Relaxed surfaces of GeTe2 (I41/acd)

Miller indices refer to the conventional cell with roughly a = 12.6 Å, c = 21.9 Å. A slab's termination, or an adsorbate's site, needn't be the most stable one. Unless it was free, the lattice is the bulk crystal's, which may come from another functional.

A (112) slab (32 Ge and 64 Te atoms), relaxed in r2SCAN with the first 48 atoms held:
96
Lattice="14.0788 0 0 0 18.1832 0 0 0 26.0002" pbc="T T F"
Ge 5.293 1.98 10.137
Ge 12.332 16.203 10.137
Ge 8.872 0.303 10.201
Ge 1.832 17.88 10.201
Ge 8.493 4.242 10.649
Ge 1.454 13.941 10.649
Te 13.451 4.354 10.945
Te 6.412 13.829 10.945
Te 13.468 0.192 10.959
Te 2.855 1.935 11.006
Te 9.894 16.249 11.006
Te 6.429 17.991 10.959
Te 6.024 4.136 11.404
Te 13.08 8.682 11.418
Te 6.04 9.501 11.418
Te 13.063 14.047 11.404
Te 9.965 2.273 11.51
Te 9.457 6.48 11.523
Te 2.926 6.819 11.51
Te 9.965 11.365 11.51
Te 2.418 11.703 11.523
Te 2.926 15.91 11.51
Ge 0.371 6.526 11.928
Ge 7.411 11.658 11.928
Ge 9.005 6.526 14.072
Ge 1.966 11.658 14.072
Te 13.49 2.273 14.49
Te 13.998 6.48 14.477
Te 6.45 6.819 14.49
Te 13.49 11.365 14.49
Te 6.958 11.703 14.477
Te 6.45 15.91 14.49
Te 3.352 4.136 14.596
Te 10.375 8.682 14.582
Te 3.336 9.501 14.582
Te 10.392 14.047 14.596
Te 9.987 0.192 15.041
Te 6.522 1.935 14.994
Te 13.561 16.249 14.994
Te 2.947 17.991 15.041
Te 10.003 4.354 15.055
Te 2.964 13.829 15.055
Ge 0.883 4.242 15.352
Ge 7.922 13.941 15.352
Ge 0.504 0.303 15.799
Ge 7.544 17.88 15.799
Ge 4.083 1.98 15.863
Ge 11.123 16.203 15.863
Ge 7.837 2.436 6.603
Ge 0.798 15.747 6.603
Te 9.161 0.37 7.643
Te 5.391 2.502 7.61
Te 1.726 4.995 7.564
Te 12.071 7.118 7.581
Te 5.031 11.066 7.581
Te 8.765 13.188 7.564
Te 12.43 15.681 7.61
Te 2.122 17.813 7.643
Te 11.547 3.1 7.768
Te 4.507 15.084 7.768
Te 9.202 4.53 8.007
Te 2.163 13.653 8.007
Te 5.207 6.991 8.061
Te 8.761 8.871 8.124
Te 1.722 9.312 8.124
Te 12.247 11.192 8.061
Ge 13.313 5.024 8.454
Ge 6.273 13.16 8.454
Ge 2.723 7.025 8.909
Ge 13.329 8.955 8.861
Ge 6.289 9.228 8.861
Ge 9.762 11.158 8.909
Ge 6.653 7.025 17.091
Ge 10.126 8.955 17.139
Ge 3.087 9.228 17.139
Ge 13.693 11.158 17.091
Ge 10.142 5.024 17.546
Ge 3.103 13.16 17.546
Te 4.169 6.991 17.94
Te 0.615 8.871 17.876
Te 7.654 9.312 17.876
Te 11.208 11.192 17.94
Te 0.174 4.53 17.993
Te 7.213 13.653 17.993
Te 11.908 3.1 18.233
Te 4.869 15.084 18.233
Te 0.215 0.37 18.357
Te 3.985 2.502 18.39
Te 7.65 4.995 18.436
Te 11.384 7.118 18.419
Te 4.345 11.066 18.419
Te 0.611 13.188 18.436
Te 11.025 15.681 18.39
Te 7.254 17.813 18.357
Ge 1.539 2.436 19.397
Ge 8.579 15.747 19.397

A (101) slab (16 Ge and 32 Te atoms), relaxed in r2SCAN with the first 20 atoms held:
48
Lattice="12.8575 0 0 -6.4287 12.5253 0 0 0 27.7776" pbc="T T F"
Ge 4.814 12.114 11.48
Ge 2.029 5.631 11.848
Te 0.154 3.847 12.15
Te 3.64 9.971 12.383
Te -2.789 9.813 12.647
Ge 1.614 1.821 12.815
Te 6.275 3.411 12.88
Ge 8.458 7.864 13.183
Te 6.429 12.434 13.478
Te 9.643 5.6 13.694
Te 3.214 6.252 14.084
Te 0 11.943 14.299
Ge 4.4 3.989 14.594
Te 6.583 8.441 14.898
Ge -1.614 10.031 14.963
Te 2.789 2.04 15.13
Te 9.218 1.881 15.395
Te -0.154 8.005 15.628
Ge -2.029 6.221 15.93
Ge 1.614 12.264 16.298
Te 9.814 0.223 7.435
Ge 4.753 10.479 7.536
Te 3.1 8.582 8.332
Te 6.506 2.62 8.76
Ge 8.144 0.666 9.37
Te 6.651 10.73 9.806
Te 3.753 5.235 9.923
Te 0.154 11.28 10.101
Ge 1.986 9.464 10.467
Ge 4.844 3.004 10.759
Te 3.21 0.984 10.923
Te 6.826 8.166 10.922
Te 9.732 1.648 11.202
Te 0.437 7.611 11.413
Te -0.437 4.241 16.365
Te 3.126 10.205 16.576
Te 6.032 3.686 16.856
Te -3.21 10.868 16.854
Ge 8.013 8.849 17.018
Ge 10.872 2.388 17.31
Te -0.154 0.572 17.676
Te 9.104 6.617 17.854
Te 6.207 1.123 17.971
Ge 4.713 11.186 18.407
Te 6.352 9.232 19.018
Te 9.757 3.27 19.446
Ge 8.105 1.373 20.241
Te 3.043 11.63 20.342

A (102) slab (48 Ge and 96 Te atoms), relaxed in r2SCAN with the first 72 atoms held:
144
Lattice="12.8575 0 0 0 33.5184 0 0 0 27.2129" pbc="T T F"
Te 3.214 6.652 11.254
Ge 8.043 13.531 11.307
Te 3.214 15.031 11.254
Te 3.214 23.411 11.254
Ge 11.243 30.29 11.307
Te 3.214 31.79 11.254
Te 10.068 2.817 11.437
Te 9.218 19.576 11.437
Ge 4.4 8.957 11.516
Te 9.218 11.21 11.454
Ge 2.029 25.716 11.516
Te 10.068 27.969 11.454
Te 3.64 2.58 11.635
Ge 8.458 4.833 11.573
Te 2.789 19.339 11.635
Ge 10.828 21.593 11.573
Te 2.789 10.974 11.652
Te 3.64 27.733 11.652
Ge 4.814 0.259 11.782
Te 9.643 7.138 11.836
Te 9.643 15.518 11.836
Ge 1.614 17.018 11.782
Te 9.643 23.898 11.836
Te 9.643 32.277 11.836
Te 0.154 0.572 13.342
Te 6.275 8.938 13.325
Te 6.429 13.176 13.3
Ge 4.814 15.2 13.303
Te 6.275 17.332 13.342
Te 0.154 25.697 13.325
Te 0 29.935 13.3
Ge 1.614 31.959 13.303
Ge 2.029 2.356 13.644
Te 0.478 4.429 13.606
Te 6.907 4.429 13.606
Ge 2.029 6.502 13.569
Ge 4.4 19.115 13.644
Te 5.95 21.188 13.606
Te 12.379 21.188 13.606
Ge 4.4 23.261 13.569
Te 0.154 8.286 13.871
Ge 1.614 10.418 13.91
Te 0 12.442 13.913
Te 0.154 16.679 13.888
Te 6.275 25.045 13.871
Ge 4.814 27.177 13.91
Te 6.429 29.201 13.913
Te 6.275 33.438 13.888
Te 9.643 1.72 15.377
Ge 4.814 8.599 15.431
Te 9.643 10.099 15.377
Te 9.643 18.479 15.377
Ge 1.614 25.358 15.431
Te 9.643 26.858 15.377
Ge 8.458 4.025 15.64
Te 3.64 6.278 15.578
Te 3.64 14.644 15.561
Ge 10.828 20.784 15.64
Te 2.789 23.037 15.578
Te 2.789 31.403 15.561
Ge 2.029 16.66 15.697
Ge 4.4 33.42 15.697
Te 10.068 6.042 15.775
Te 10.068 14.407 15.759
Te 9.218 22.801 15.775
Te 9.218 31.166 15.759
Ge 11.243 12.086 15.906
Ge 8.043 28.845 15.906
Te 3.214 2.206 15.959
Te 3.214 10.586 15.959
Te 3.214 18.966 15.959
Te 3.214 27.345 15.959
Ge 8 13.856 7.021
Ge 11.286 30.615 7.021
Te 9.586 11.744 7.063
Te 9.7 28.503 7.063
Ge 7.398 5.594 7.199
Ge 11.889 22.354 7.199
Te 8.683 3.273 7.261
Te 10.604 20.033 7.261
Te 9.082 7.652 7.512
Te 10.204 24.411 7.512
Te 9.689 16.13 7.591
Te 9.597 32.89 7.591
Te 11.73 0.749 8.629
Te 7.556 17.508 8.629
Te 12.33 5.195 8.809
Te 6.956 21.954 8.809
Ge 10.638 3.185 8.919
Ge 8.648 19.944 8.919
Te 6.552 13.879 9.245
Te 12.735 30.638 9.245
Ge 10.723 11.387 9.349
Ge 8.563 28.146 9.349
Ge 10.729 7.201 9.441
Ge 8.557 23.96 9.441
Te 12.313 9.296 9.504
Te 12.565 13.273 9.513
Te 6.973 26.055 9.504
Te 6.721 30.033 9.513
Te 6.316 8.318 9.625
Te 0.112 25.078 9.625
Te 6.392 0.604 9.733
Te 0.037 17.363 9.733
Te 6.404 5.535 9.781
Ge 11.16 15.424 9.768
Te 0.025 22.294 9.781
Ge 8.127 32.183 9.768
Te 6.404 3.323 17.432
Ge 8.127 10.193 17.445
Te 0.025 20.082 17.432
Ge 11.16 26.952 17.445
Te 6.392 8.254 17.48
Te 0.037 25.013 17.48
Te 6.316 0.54 17.588
Te 0.112 17.299 17.588
Te 6.721 12.344 17.7
Te 6.973 16.321 17.709
Te 12.565 29.103 17.7
Te 12.313 33.08 17.709
Ge 10.729 1.657 17.772
Ge 8.557 18.416 17.772
Ge 8.563 14.23 17.864
Ge 10.723 30.99 17.864
Te 12.735 11.738 17.967
Te 6.552 28.498 17.967
Ge 10.638 5.673 18.293
Ge 8.648 22.432 18.293
Te 12.33 3.663 18.404
Te 6.956 20.422 18.404
Te 11.73 8.109 18.584
Te 7.556 24.868 18.584
Te 9.597 9.487 19.622
Te 9.689 26.246 19.622
Te 9.082 1.206 19.701
Te 10.204 17.966 19.701
Ge 7.398 3.264 20.014
Te 8.683 5.585 19.951
Ge 11.889 20.023 20.014
Te 10.604 22.344 19.951
Ge 11.286 11.761 20.192
Te 9.7 13.873 20.15
Ge 8 28.52 20.192
Te 9.586 30.632 20.15
